Relaxed crystal structures

CdSb2O4 (P42/mbc), relaxed in HSE06:
{"group": "P4_2/mbc", "cell": {"a": 9.1, "c": 6.146}, "sites": [["Cd", "4d", 0, 0.5, 0.25], ["Sb", "8h", 0.187, 0.1722, 0], ["O", "8g", 0.314, 0.814, 0.25], ["O", "8h", 0.1025, 0.6494, 0]]}

Pb2HfO4 (P42/mbc), relaxed in HSE06:
{"group": "P4_2/mbc", "cell": {"a": 8.929, "c": 6.402}, "sites": [["Hf", "4d", 0, 0.5, 0.25], ["Pb", "8h", 0.1495, 0.1653, 0], ["O", "8g", 0.3347, 0.8347, 0.25], ["O", "8h", 0.0963, 0.6188, 0]]}

ZnAs2O4 (P42/mbc), relaxed in HSE06:
{"group": "P4_2/mbc", "cell": {"a": 8.474, "c": 5.665}, "sites": [["Zn", "4d", 0, 0.5, 0.25], ["As", "8h", 0.1935, 0.17, 0], ["O", "8g", 0.3097, 0.8097, 0.25], ["O", "8h", 0.1048, 0.6344, 0]]}

CaSb2O4 (P42/mbc), relaxed in HSE06:
{"group": "P4_2/mbc", "cell": {"a": 9.217, "c": 6.263}, "sites": [["Ca", "4d", 0, 0.5, 0.25], ["Sb", "8h", 0.1847, 0.1763, 0], ["O", "8g", 0.3153, 0.8153, 0.25], ["O", "8h", 0.1118, 0.6408, 0]]}

Pb2ZrO4 (P42/mbc), relaxed in HSE06:
{"group": "P4_2/mbc", "cell": {"a": 8.935, "c": 6.438}, "sites": [["Zr", "4d", 0, 0.5, 0.25], ["Pb", "8h", 0.1501, 0.1657, 0], ["O", "8g", 0.3341, 0.8341, 0.25], ["O", "8h", 0.0957, 0.6193, 0]]}
